Relaxed structures from a DFT study of the hcp Ru(0001) / fcc Rh(111) junction

They can include metastable forms and reference structures, such as a clean host or a free molecule. Learned potentials proposed many of the starting structures, and made any amorphous part.

The stack (Rh40Ru40), relaxed in r2SCAN under constraints:
80
Lattice="7.1325 0 0 -1.0189 7.0594 0 0 0 33" pbc="T T F"
Ru 5.604 0.294 6.5
Ru 1.019 1.177 6.5
Ru 3.566 2.059 6.5
Ru 6.114 2.941 6.5
Ru 1.528 3.824 6.5
Ru 4.076 4.706 6.5
Ru -0.509 5.589 6.5
Ru 2.038 6.471 6.5
Ru 0 0 8.635
Ru 2.547 0.882 8.635
Ru 5.095 1.765 8.635
Ru 0.509 2.647 8.635
Ru 3.057 3.53 8.635
Ru 5.604 4.412 8.635
Ru 1.019 5.295 8.635
Ru 3.566 6.177 8.635
Ru 5.605 0.295 10.765
Ru 1.02 1.178 10.765
Ru 3.567 2.06 10.765
Ru 6.114 2.943 10.765
Ru 1.529 3.825 10.765
Ru 4.076 4.707 10.765
Ru -0.509 5.59 10.765
Ru 2.039 6.472 10.765
Ru 0 -0.001 12.917
Ru 2.547 0.882 12.917
Ru 5.095 1.764 12.917
Ru 0.509 2.647 12.917
Ru 3.057 3.529 12.917
Ru 5.604 4.412 12.917
Ru 1.019 5.294 12.917
Ru 3.566 6.176 12.917
Ru 5.602 0.294 15.02
Ru 1.017 1.177 15.02
Ru 3.564 2.059 15.02
Ru 6.112 2.942 15.02
Ru 1.527 3.824 15.02
Ru 4.074 4.706 15.02
Ru -0.511 5.589 15.02
Ru 2.036 6.471 15.02
Rh 7.13 0.002 17.177
Rh 2.545 0.884 17.177
Rh 5.092 1.766 17.177
Rh 0.507 2.649 17.177
Rh 3.054 3.531 17.177
Rh 5.601 4.414 17.177
Rh 1.016 5.296 17.177
Rh 3.564 6.179 17.177
Rh 5.603 0.297 19.39
Rh 1.018 1.18 19.39
Rh 3.566 2.062 19.39
Rh 6.113 2.944 19.39
Rh 1.528 3.827 19.39
Rh 4.075 4.709 19.39
Rh -0.51 5.592 19.39
Rh 2.037 6.474 19.39
Rh 4.076 0.591 21.589
Rh 6.624 1.473 21.589
Rh 2.039 2.356 21.589
Rh 4.586 3.238 21.589
Rh 0.001 4.12 21.589
Rh 2.548 5.003 21.589
Rh 5.095 5.885 21.589
Rh 0.51 6.768 21.589
Rh 7.13 0.005 23.755
Rh 2.545 0.887 23.755
Rh 5.092 1.77 23.755
Rh 0.507 2.652 23.755
Rh 3.055 3.535 23.755
Rh 5.602 4.417 23.755
Rh 1.017 5.3 23.755
Rh 3.564 6.182 23.755
Rh 5.602 0.299 25.945
Rh 1.017 1.182 25.945
Rh 3.564 2.064 25.945
Rh 6.111 2.946 25.945
Rh 1.526 3.829 25.945
Rh 4.073 4.711 25.945
Rh -0.512 5.594 25.945
Rh 2.036 6.476 25.945

The stack (Rh40Ru40), relaxed in r2SCAN under constraints:
80
Lattice="7.1325 0 0 -1.0189 7.0594 0 0 0 33" pbc="T T F"
Ru 5.604 0.294 6.5
Ru 1.019 1.177 6.5
Ru 3.566 2.059 6.5
Ru 6.114 2.941 6.5
Ru 1.528 3.824 6.5
Ru 4.076 4.706 6.5
Ru -0.509 5.589 6.5
Ru 2.038 6.471 6.5
Ru 0 0 8.635
Ru 2.547 0.882 8.635
Ru 5.095 1.765 8.635
Ru 0.509 2.647 8.635
Ru 3.057 3.53 8.635
Ru 5.604 4.412 8.635
Ru 1.019 5.295 8.635
Ru 3.566 6.177 8.635
Ru 5.605 0.295 10.765
Ru 1.02 1.178 10.765
Ru 3.567 2.06 10.765
Ru 6.115 2.942 10.765
Ru 1.53 3.825 10.765
Ru 4.077 4.707 10.765
Ru -0.508 5.59 10.765
Ru 2.039 6.472 10.765
Ru 0 0 12.913
Ru 2.547 0.882 12.913
Ru 5.094 1.764 12.913
Ru 0.509 2.647 12.913
Ru 3.056 3.529 12.913
Ru 5.604 4.412 12.913
Ru 1.018 5.294 12.913
Ru 3.566 6.177 12.913
Ru 5.602 0.294 15.022
Ru 1.017 1.176 15.022
Ru 3.564 2.059 15.022
Ru 6.112 2.941 15.022
Ru 1.527 3.824 15.022
Ru 4.074 4.706 15.022
Ru -0.511 5.588 15.022
Ru 2.036 6.471 15.022
Rh 7.13 0 17.172
Rh 2.544 0.882 17.172
Rh 5.092 1.765 17.172
Rh 0.507 2.647 17.172
Rh 3.054 3.53 17.172
Rh 5.601 4.412 17.172
Rh 1.016 5.295 17.172
Rh 3.563 6.177 17.172
Rh 4.074 0.588 19.409
Rh 6.621 1.47 19.409
Rh 2.036 2.352 19.409
Rh 4.583 3.235 19.409
Rh -0.002 4.117 19.409
Rh 2.545 5 19.409
Rh 5.093 5.882 19.409
Rh 0.508 6.764 19.409
Rh 2.548 0.881 21.611
Rh 5.096 1.764 21.611
Rh 0.51 2.646 21.611
Rh 3.058 3.529 21.611
Rh 5.605 4.411 21.611
Rh 1.02 5.293 21.611
Rh 3.567 6.176 21.611
Rh -1.018 7.058 21.611
Rh 5.602 0.294 23.771
Rh 1.017 1.176 23.771
Rh 3.564 2.058 23.771
Rh 6.111 2.941 23.771
Rh 1.526 3.823 23.771
Rh 4.073 4.706 23.771
Rh -0.512 5.588 23.771
Rh 2.035 6.471 23.771
Rh 4.073 0.588 25.961
Rh 6.621 1.47 25.961
Rh 2.035 2.353 25.961
Rh 4.583 3.235 25.961
Rh -0.002 4.117 25.961
Rh 2.545 5 25.961
Rh 5.092 5.882 25.961
Rh 0.507 6.765 25.961

The stack (Rh40Ru40), relaxed in r2SCAN under constraints:
80
Lattice="7.1325 0 0 -1.0189 7.0594 0 0 0 33" pbc="T T F"
Ru 5.604 0.294 6.5
Ru 1.019 1.177 6.5
Ru 3.566 2.059 6.5
Ru 6.114 2.941 6.5
Ru 1.528 3.824 6.5
Ru 4.076 4.706 6.5
Ru -0.509 5.589 6.5
Ru 2.038 6.471 6.5
Ru 0 0 8.635
Ru 2.547 0.882 8.635
Ru 5.095 1.765 8.635
Ru 0.509 2.647 8.635
Ru 3.057 3.53 8.635
Ru 5.604 4.412 8.635
Ru 1.019 5.295 8.635
Ru 3.566 6.177 8.635
Ru 5.606 0.295 10.764
Ru 1.02 1.178 10.764
Ru 3.568 2.06 10.764
Ru 6.115 2.943 10.764
Ru 1.53 3.825 10.764
Ru 4.077 4.707 10.764
Ru -0.508 5.59 10.764
Ru 2.039 6.472 10.764
Ru 0.001 -0.001 12.918
Ru 2.548 0.882 12.918
Ru 5.095 1.764 12.918
Ru 0.51 2.647 12.918
Ru 3.057 3.529 12.918
Ru 5.605 4.411 12.918
Ru 1.019 5.294 12.918
Ru 3.567 6.176 12.918
Ru 5.604 0.294 15.024
Ru 1.019 1.176 15.024
Ru 3.566 2.058 15.024
Ru 6.113 2.941 15.024
Ru 1.528 3.823 15.024
Ru 4.075 4.706 15.024
Ru -0.51 5.588 15.024
Ru 2.037 6.47 15.024
Rh 7.131 0 17.167
Rh 2.546 0.883 17.167
Rh 5.093 1.765 17.167
Rh 0.508 2.647 17.167
Rh 3.055 3.53 17.167
Rh 5.602 4.412 17.167
Rh 1.017 5.295 17.167
Rh 3.565 6.177 17.167
Rh 5.604 0.293 19.387
Rh 1.019 1.175 19.387
Rh 3.566 2.058 19.387
Rh 6.113 2.94 19.387
Rh 1.528 3.823 19.387
Rh 4.076 4.705 19.387
Rh -0.51 5.587 19.387
Rh 2.038 6.47 19.387
Rh 2.545 0.881 21.585
Rh 5.092 1.763 21.585
Rh 0.507 2.645 21.585
Rh 3.055 3.528 21.585
Rh 5.602 4.41 21.585
Rh 1.017 5.293 21.585
Rh 3.564 6.175 21.585
Rh 6.111 7.058 21.585
Rh 4.077 0.586 23.748
Rh 6.624 1.468 23.748
Rh 2.039 2.351 23.748
Rh 4.586 3.233 23.748
Rh 0.001 4.116 23.748
Rh 2.548 4.998 23.748
Rh 5.096 5.881 23.748
Rh 0.511 6.763 23.748
Rh 5.605 0.292 25.939
Rh 1.02 1.174 25.939
Rh 3.567 2.057 25.939
Rh 6.115 2.939 25.939
Rh 1.529 3.822 25.939
Rh 4.077 4.704 25.939
Rh -0.508 5.586 25.939
Rh 2.039 6.469 25.939

The stack (Rh40Ru40), relaxed in r2SCAN under constraints:
80
Lattice="7.1325 0 0 -1.0189 7.0594 0 0 0 33" pbc="T T F"
Ru 5.604 0.294 6.5
Ru 1.019 1.177 6.5
Ru 3.566 2.059 6.5
Ru 6.114 2.941 6.5
Ru 1.528 3.824 6.5
Ru 4.076 4.706 6.5
Ru -0.509 5.589 6.5
Ru 2.038 6.471 6.5
Ru 0 0 8.635
Ru 2.547 0.882 8.635
Ru 5.095 1.765 8.635
Ru 0.509 2.647 8.635
Ru 3.057 3.53 8.635
Ru 5.604 4.412 8.635
Ru 1.019 5.295 8.635
Ru 3.566 6.177 8.635
Ru 5.605 0.295 10.766
Ru 1.02 1.177 10.766
Ru 3.567 2.06 10.766
Ru 6.114 2.942 10.766
Ru 1.529 3.825 10.766
Ru 4.076 4.707 10.766
Ru -0.509 5.589 10.766
Ru 2.039 6.472 10.766
Ru -0.001 0 12.913
Ru 2.547 0.882 12.913
Ru 5.094 1.764 12.913
Ru 0.509 2.647 12.913
Ru 3.056 3.529 12.913
Ru 5.604 4.412 12.913
Ru 1.018 5.294 12.913
Ru 3.566 6.177 12.913
Ru 5.601 0.294 15.021
Ru 1.016 1.177 15.021
Ru 3.563 2.059 15.021
Ru 6.11 2.942 15.021
Ru 1.525 3.824 15.021
Ru 4.072 4.706 15.021
Ru -0.513 5.589 15.021
Ru 2.035 6.471 15.021
Rh 7.127 0.001 17.181
Rh 2.542 0.883 17.181
Rh 5.09 1.766 17.181
Rh 0.504 2.648 17.181
Rh 3.052 3.531 17.181
Rh 5.599 4.413 17.181
Rh 1.014 5.295 17.181
Rh 3.561 6.178 17.181
Rh 4.07 0.588 19.409
Rh 6.617 1.47 19.409
Rh 2.032 2.353 19.409
Rh 4.579 3.235 19.409
Rh -0.006 4.118 19.409
Rh 2.541 5 19.409
Rh 5.089 5.882 19.409
Rh 0.503 6.765 19.409
Rh 5.597 0.294 21.606
Rh 1.012 1.176 21.606
Rh 3.559 2.059 21.606
Rh 6.106 2.941 21.606
Rh 1.521 3.824 21.606
Rh 4.069 4.706 21.606
Rh -0.517 5.589 21.606
Rh 2.031 6.471 21.606
Rh 2.542 0.88 23.77
Rh 5.09 1.762 23.77
Rh 0.504 2.645 23.77
Rh 3.052 3.527 23.77
Rh 5.599 4.41 23.77
Rh 1.014 5.292 23.77
Rh 3.561 6.175 23.77
Rh 6.109 7.057 23.77
Rh 4.071 0.586 25.961
Rh 6.618 1.468 25.961
Rh 2.033 2.351 25.961
Rh 4.58 3.233 25.961
Rh -0.005 4.116 25.961
Rh 2.542 4.998 25.961
Rh 5.09 5.88 25.961
Rh 0.504 6.763 25.961

The stack (Rh40Ru40), relaxed in r2SCAN under constraints:
80
Lattice="7.1325 0 0 -1.0189 7.0594 0 0 0 33" pbc="T T F"
Ru 5.604 0.294 6.5
Ru 1.019 1.177 6.5
Ru 3.566 2.059 6.5
Ru 6.114 2.941 6.5
Ru 1.528 3.824 6.5
Ru 4.076 4.706 6.5
Ru -0.509 5.589 6.5
Ru 2.038 6.471 6.5
Ru 0 0 8.635
Ru 2.547 0.882 8.635
Ru 5.095 1.765 8.635
Ru 0.509 2.647 8.635
Ru 3.057 3.53 8.635
Ru 5.604 4.412 8.635
Ru 1.019 5.295 8.635
Ru 3.566 6.177 8.635
Ru 5.605 0.295 10.764
Ru 1.02 1.178 10.764
Ru 3.567 2.06 10.764
Ru 6.114 2.943 10.764
Ru 1.529 3.825 10.764
Ru 4.076 4.708 10.764
Ru -0.509 5.59 10.764
Ru 2.038 6.472 10.764
Ru 2.548 0.881 12.901
Ru 5.095 1.764 12.9
Ru 0.51 2.646 12.901
Ru 3.057 3.528 12.9
Ru 5.604 4.411 12.901
Ru 1.019 5.293 12.9
Ru 3.567 6.176 12.901
Ru -1.019 7.058 12.9
Ru 5.604 0.296 15.028
Ru 1.018 1.177 15.029
Ru 3.566 2.06 15.028
Ru 6.113 2.942 15.029
Ru 1.528 3.825 15.028
Ru 4.075 4.707 15.029
Ru -0.509 5.59 15.029
Ru 2.037 6.471 15.029
Rh 4.077 0.588 17.226
Rh 6.625 1.47 17.226
Rh 2.039 2.353 17.226
Rh 4.587 3.235 17.226
Rh 0.002 4.117 17.226
Rh 2.549 5 17.226
Rh 5.096 5.882 17.226
Rh 0.511 6.765 17.226
Rh 0.002 0.001 19.441
Rh 2.549 0.883 19.441
Rh 5.096 1.765 19.441
Rh 0.511 2.648 19.441
Rh 3.059 3.53 19.441
Rh 5.606 4.413 19.441
Rh 1.021 5.295 19.441
Rh 3.568 6.178 19.441
Rh 5.607 0.295 21.637
Rh 1.021 1.177 21.637
Rh 3.569 2.06 21.637
Rh 6.116 2.942 21.637
Rh 1.531 3.824 21.637
Rh 4.078 4.707 21.637
Rh -0.507 5.589 21.637
Rh 2.04 6.472 21.637
Rh 4.078 0.589 23.8
Rh 6.625 1.472 23.8
Rh 2.04 2.354 23.8
Rh 4.587 3.237 23.8
Rh 0.002 4.119 23.8
Rh 2.549 5.001 23.8
Rh 5.097 5.884 23.8
Rh 0.511 6.766 23.8
Rh 0.002 0.001 25.991
Rh 2.549 0.883 25.991
Rh 5.097 1.766 25.991
Rh 0.511 2.648 25.991
Rh 3.059 3.531 25.991
Rh 5.606 4.413 25.991
Rh 1.021 5.296 25.991
Rh 3.568 6.178 25.991

The stack (Rh40Ru40), relaxed in r2SCAN under constraints:
80
Lattice="7.1325 0 0 -1.0189 7.0594 0 0 0 33" pbc="T T F"
Ru 5.604 0.294 6.5
Ru 1.019 1.177 6.5
Ru 3.566 2.059 6.5
Ru 6.114 2.941 6.5
Ru 1.528 3.824 6.5
Ru 4.076 4.706 6.5
Ru -0.509 5.589 6.5
Ru 2.038 6.471 6.5
Ru 0 0 8.635
Ru 2.547 0.882 8.635
Ru 5.095 1.765 8.635
Ru 0.509 2.647 8.635
Ru 3.057 3.53 8.635
Ru 5.604 4.412 8.635
Ru 1.019 5.295 8.635
Ru 3.566 6.177 8.635
Ru 5.604 0.296 10.764
Ru 1.019 1.178 10.764
Ru 3.567 2.06 10.764
Ru 6.114 2.943 10.764
Ru 1.529 3.825 10.764
Ru 4.076 4.708 10.764
Ru -0.509 5.59 10.764
Ru 2.038 6.473 10.764
Ru 2.547 0.881 12.901
Ru 5.094 1.764 12.901
Ru 0.509 2.646 12.901
Ru 3.056 3.529 12.901
Ru 5.604 4.411 12.901
Ru 1.018 5.294 12.901
Ru 3.566 6.176 12.901
Ru -1.019 7.058 12.901
Ru 5.602 0.296 15.034
Ru 1.017 1.178 15.034
Ru 3.564 2.06 15.034
Ru 6.112 2.943 15.034
Ru 1.526 3.825 15.034
Ru 4.074 4.708 15.034
Ru -0.512 5.59 15.034
Ru 2.036 6.473 15.034
Rh 4.075 0.589 17.222
Rh 6.622 1.472 17.222
Rh 2.037 2.354 17.222
Rh 4.584 3.237 17.222
Rh -0.001 4.119 17.222
Rh 2.546 5.002 17.222
Rh 5.094 5.884 17.222
Rh 0.508 6.766 17.222
Rh 7.13 0.003 19.446
Rh 2.545 0.885 19.446
Rh 5.092 1.767 19.446
Rh 0.507 2.65 19.446
Rh 3.054 3.532 19.446
Rh 5.601 4.415 19.446
Rh 1.016 5.297 19.446
Rh 3.564 6.18 19.446
Rh 4.071 0.59 21.648
Rh 6.618 1.472 21.648
Rh 2.033 2.355 21.648
Rh 4.58 3.237 21.648
Rh -0.005 4.119 21.648
Rh 2.542 5.002 21.648
Rh 5.09 5.884 21.648
Rh 0.504 6.767 21.648
Rh 5.602 0.296 23.805
Rh 1.016 1.179 23.805
Rh 3.564 2.061 23.805
Rh 6.111 2.943 23.805
Rh 1.526 3.826 23.805
Rh 4.073 4.708 23.805
Rh -0.512 5.591 23.805
Rh 2.035 6.473 23.805
Rh 7.13 0.002 25.996
Rh 2.545 0.884 25.996
Rh 5.092 1.767 25.996
Rh 0.507 2.649 25.996
Rh 3.054 3.532 25.996
Rh 5.602 4.414 25.996
Rh 1.016 5.297 25.996
Rh 3.564 6.179 25.996

The stack (Rh40Ru40), relaxed in r2SCAN under constraints:
80
Lattice="7.1325 0 0 -1.0189 7.0594 0 0 0 33" pbc="T T F"
Ru 5.604 0.294 6.5
Ru 1.019 1.177 6.5
Ru 3.566 2.059 6.5
Ru 6.114 2.941 6.5
Ru 1.528 3.824 6.5
Ru 4.076 4.706 6.5
Ru -0.509 5.589 6.5
Ru 2.038 6.471 6.5
Ru 0 0 8.635
Ru 2.547 0.882 8.635
Ru 5.095 1.765 8.635
Ru 0.509 2.647 8.635
Ru 3.057 3.53 8.635
Ru 5.604 4.412 8.635
Ru 1.019 5.295 8.635
Ru 3.566 6.177 8.635
Ru 5.606 0.294 10.762
Ru 1.018 1.175 10.767
Ru 3.57 2.061 10.758
Ru 6.117 2.94 10.767
Ru 1.53 3.827 10.762
Ru 4.078 4.71 10.765
Ru -0.51 5.591 10.758
Ru 2.036 6.474 10.768
Ru 2.548 0.884 12.905
Ru 5.1 1.761 12.9
Ru 0.509 2.645 12.903
Ru 3.059 3.534 12.888
Ru 5.606 4.413 12.919
Ru 1.018 5.298 12.902
Ru 3.566 6.176 12.919
Ru 6.112 7.058 12.912
Ru 5.614 0.289 15.031
Ru 1.009 1.166 15.035
Rh 3.578 2.056 15.016
Ru 6.113 2.937 15.035
Rh 1.518 3.829 15.027
Ru 4.082 4.713 15.034
Ru -0.514 5.603 15.017
Ru 2.03 6.474 15.034
Rh 7.122 0.007 17.181
Rh 2.545 0.886 17.186
Rh 5.105 1.759 17.191
Ru 0.508 2.648 17.177
Rh 3.049 3.543 17.203
Rh 5.602 4.413 17.171
Rh 1.023 5.292 17.191
Ru 3.563 6.179 17.158
Rh 5.595 0.285 19.372
Rh 1.014 1.186 19.366
Rh 3.573 2.068 19.385
Rh 6.122 2.942 19.368
Rh 1.518 3.819 19.37
Rh 4.074 4.717 19.37
Rh -0.507 5.598 19.389
Rh 2.042 6.474 19.368
Rh 4.075 0.592 21.579
Rh 6.627 1.476 21.582
Rh 2.039 2.356 21.581
Rh 4.583 3.236 21.591
Rh 0 4.121 21.579
Rh 2.551 5.007 21.584
Rh 5.095 5.885 21.578
Rh 0.508 6.766 21.589
Rh 7.13 0.005 23.747
Rh 2.545 0.887 23.747
Rh 5.092 1.77 23.747
Rh 0.507 2.652 23.747
Rh 3.054 3.534 23.747
Rh 5.602 4.417 23.747
Rh 1.017 5.299 23.747
Rh 3.564 6.182 23.747
Rh 5.602 0.299 25.938
Rh 1.017 1.181 25.938
Rh 3.564 2.064 25.938
Rh 6.111 2.946 25.938
Rh 1.526 3.829 25.938
Rh 4.073 4.711 25.938
Rh -0.512 5.593 25.938
Rh 2.035 6.476 25.938

The stack (Rh40Ru40), relaxed in r2SCAN under constraints:
80
Lattice="7.1325 0 0 -1.0189 7.0594 0 0 0 33" pbc="T T F"
Ru 5.604 0.294 6.5
Ru 1.019 1.177 6.5
Ru 3.566 2.059 6.5
Ru 6.114 2.941 6.5
Ru 1.528 3.824 6.5
Ru 4.076 4.706 6.5
Ru -0.509 5.589 6.5
Ru 2.038 6.471 6.5
Ru 0 0 8.635
Ru 2.547 0.882 8.635
Ru 5.095 1.765 8.635
Ru 0.509 2.647 8.635
Ru 3.057 3.53 8.635
Ru 5.604 4.412 8.635
Ru 1.019 5.295 8.635
Ru 3.566 6.177 8.635
Ru 5.604 0.299 10.765
Ru 1.017 1.18 10.762
Ru 3.565 2.058 10.764
Ru 6.114 2.941 10.763
Ru 1.531 3.824 10.763
Ru 4.076 4.706 10.766
Ru -0.506 5.589 10.762
Ru 2.042 6.473 10.762
Ru 7.129 0.001 12.902
Ru 2.546 0.883 12.913
Ru 5.091 1.766 12.917
Ru 0.511 2.644 12.914
Ru 3.055 3.527 12.902
Ru 5.607 4.41 12.889
Ru 1.029 5.293 12.903
Ru 3.567 6.182 12.905
Ru 5.596 0.31 15.035
Ru 1.018 1.184 15.019
Ru 3.557 2.058 15.031
Ru 6.12 2.93 15.02
Ru 1.526 3.808 15.031
Rh 4.067 4.701 15.04
Rh -0.5 5.591 15.019
Ru 2.038 6.484 15.031
Rh 7.12 0.002 17.188
Rh 2.553 0.878 17.177
Rh 5.076 1.776 17.175
Rh 0.514 2.651 17.177
Ru 3.05 3.539 17.183
Rh 5.584 4.421 17.203
Rh 1.044 5.287 17.184
Ru 3.561 6.173 17.176
Rh 5.592 0.293 19.366
Rh 1.012 1.172 19.387
Rh 3.559 2.076 19.369
Rh 6.115 2.945 19.386
Rh 1.535 3.818 19.372
Rh 4.063 4.712 19.354
Rh -0.503 5.589 19.382
Rh 2.047 6.479 19.373
Rh 4.077 0.586 21.582
Rh 6.623 1.477 21.584
Rh 2.038 2.355 21.58
Rh 4.585 3.235 21.585
Rh -0.006 4.122 21.587
Rh 2.547 5.002 21.579
Rh 5.096 5.89 21.584
Rh 0.505 6.768 21.587
Rh 7.128 0.004 23.748
Rh 2.543 0.887 23.748
Rh 5.09 1.769 23.748
Rh 0.505 2.652 23.748
Rh 3.052 3.534 23.748
Rh 5.6 4.417 23.748
Rh 1.015 5.299 23.748
Rh 3.562 6.181 23.748
Rh 5.6 0.299 25.938
Rh 1.015 1.181 25.938
Rh 3.562 2.063 25.938
Rh 6.109 2.946 25.938
Rh 1.524 3.828 25.938
Rh 4.071 4.711 25.938
Rh -0.514 5.593 25.938
Rh 2.033 6.476 25.938

The stack (Rh40Ru40), relaxed in r2SCAN under constraints:
80
Lattice="7.1325 0 0 -1.0189 7.0594 0 0 0 33" pbc="T T F"
Ru 5.604 0.294 6.5
Ru 1.019 1.177 6.5
Ru 3.566 2.059 6.5
Ru 6.114 2.941 6.5
Ru 1.528 3.824 6.5
Ru 4.076 4.706 6.5
Ru -0.509 5.589 6.5
Ru 2.038 6.471 6.5
Ru 0 0 8.635
Ru 2.547 0.882 8.635
Ru 5.095 1.765 8.635
Ru 0.509 2.647 8.635
Ru 3.057 3.53 8.635
Ru 5.604 4.412 8.635
Ru 1.019 5.295 8.635
Ru 3.566 6.177 8.635
Ru 5.604 0.3 10.758
Ru 1.022 1.176 10.766
Ru 3.565 2.061 10.763
Ru 6.115 2.946 10.766
Ru 1.527 3.821 10.763
Ru 4.075 4.706 10.765
Ru -0.503 5.589 10.758
Ru 2.038 6.473 10.766
Ru 2.549 0.885 12.919
Ru 5.095 1.767 12.905
Ru 0.511 2.645 12.916
Ru 3.052 3.525 12.899
Ru 5.61 4.413 12.902
Ru 1.018 5.294 12.916
Ru 3.564 6.18 12.884
Ru -1.014 7.058 12.901
Rh 5.605 0.298 15.014
Ru 1.026 1.181 15.043
Ru 3.558 2.063 15.033
Ru 6.125 2.943 15.034
Ru 1.522 3.823 15.033
Rh 4.069 4.698 15.021
Ru -0.497 5.587 15.016
Ru 2.021 6.476 15.036
Rh 0.01 0.011 17.188
Ru 2.533 0.896 17.162
Rh 5.093 1.773 17.188
Ru 0.518 2.636 17.165
Rh 3.041 3.518 17.193
Rh 5.618 4.409 17.186
Rh 1.018 5.296 17.177
Rh 3.551 6.193 17.203
Rh 5.604 0.296 19.388
Rh 1.025 1.186 19.357
Rh 3.564 2.057 19.374
Rh 6.125 2.941 19.371
Rh 1.519 3.824 19.373
Rh 4.072 4.707 19.379
Rh -0.512 5.593 19.393
Rh 2.028 6.485 19.369
Rh 4.074 0.593 21.582
Rh 6.618 1.475 21.586
Rh 2.038 2.356 21.577
Rh 4.583 3.244 21.59
Rh 0.001 4.12 21.58
Rh 2.551 5.004 21.59
Rh 5.095 5.887 21.586
Rh 0.511 6.764 21.585
Rh 7.129 0.005 23.749
Rh 2.544 0.888 23.749
Rh 5.091 1.77 23.749
Rh 0.506 2.653 23.749
Rh 3.053 3.535 23.749
Rh 5.601 4.417 23.749
Rh 1.016 5.3 23.749
Rh 3.563 6.182 23.749
Rh 5.601 0.299 25.939
Rh 1.016 1.182 25.939
Rh 3.563 2.064 25.939
Rh 6.11 2.947 25.939
Rh 1.525 3.829 25.939
Rh 4.072 4.712 25.939
Rh -0.513 5.594 25.939
Rh 2.035 6.476 25.939

One of the parted halves (Ru40), relaxed in r2SCAN with the first 16 atoms held:
40
Lattice="7.1325 0 0 -1.0189 7.0594 0 0 0 33" pbc="T T F"
Ru 5.604 0.294 6.5
Ru 1.019 1.177 6.5
Ru 3.566 2.059 6.5
Ru 6.114 2.941 6.5
Ru 1.528 3.824 6.5
Ru 4.076 4.706 6.5
Ru -0.509 5.589 6.5
Ru 2.038 6.471 6.5
Ru 0 0 8.635
Ru 2.547 0.882 8.635
Ru 5.095 1.765 8.635
Ru 0.509 2.647 8.635
Ru 3.057 3.53 8.635
Ru 5.604 4.412 8.635
Ru 1.019 5.295 8.635
Ru 3.566 6.177 8.635
Ru 5.606 0.295 10.769
Ru 1.021 1.178 10.769
Ru 3.568 2.06 10.769
Ru 6.116 2.942 10.769
Ru 1.531 3.825 10.769
Ru 4.078 4.707 10.769
Ru -0.507 5.589 10.769
Ru 2.04 6.472 10.769
Ru 0 -0.001 12.921
Ru 2.548 0.882 12.921
Ru 5.095 1.764 12.921
Ru 0.51 2.647 12.921
Ru 3.057 3.529 12.921
Ru 5.604 4.411 12.92
Ru 1.019 5.294 12.921
Ru 3.566 6.176 12.921
Ru 5.604 0.296 14.976
Ru 1.019 1.178 14.976
Ru 3.566 2.06 14.976
Ru 6.114 2.942 14.976
Ru 1.529 3.825 14.976
Ru 4.076 4.707 14.976
Ru -0.51 5.59 14.976
Ru 2.038 6.471 14.976

One of the parted halves (Rh40), relaxed in r2SCAN with the first 16 atoms held:
40
Lattice="7.1325 0 0 -1.0189 7.0594 0 0 0 33" pbc="T T F"
Rh 7.128 0.004 23.748
Rh 2.543 0.887 23.748
Rh 5.09 1.769 23.748
Rh 0.505 2.652 23.748
Rh 3.052 3.534 23.748
Rh 5.6 4.417 23.748
Rh 1.015 5.299 23.748
Rh 3.562 6.181 23.748
Rh 5.6 0.299 25.938
Rh 1.015 1.181 25.938
Rh 3.562 2.063 25.938
Rh 6.109 2.946 25.938
Rh 1.524 3.828 25.938
Rh 4.071 4.711 25.938
Rh -0.514 5.593 25.938
Rh 2.033 6.476 25.938
Rh 7.129 0.005 17.237
Rh 2.544 0.887 17.237
Rh 5.092 1.769 17.238
Rh 0.507 2.654 17.237
Rh 3.054 3.536 17.237
Rh 5.6 4.417 17.239
Rh 1.017 5.299 17.238
Rh 3.563 6.183 17.238
Rh 5.601 0.297 19.382
Rh 1.015 1.179 19.383
Rh 3.564 2.062 19.383
Rh 6.11 2.944 19.384
Rh 1.525 3.827 19.382
Rh 4.073 4.709 19.382
Rh -0.513 5.591 19.383
Rh 2.035 6.474 19.385
Rh 4.072 0.592 21.568
Rh 6.619 1.474 21.568
Rh 2.034 2.357 21.568
Rh 4.581 3.239 21.569
Rh -0.004 4.122 21.569
Rh 2.543 5.004 21.568
Rh 5.091 5.887 21.568
Rh 0.505 6.769 21.568
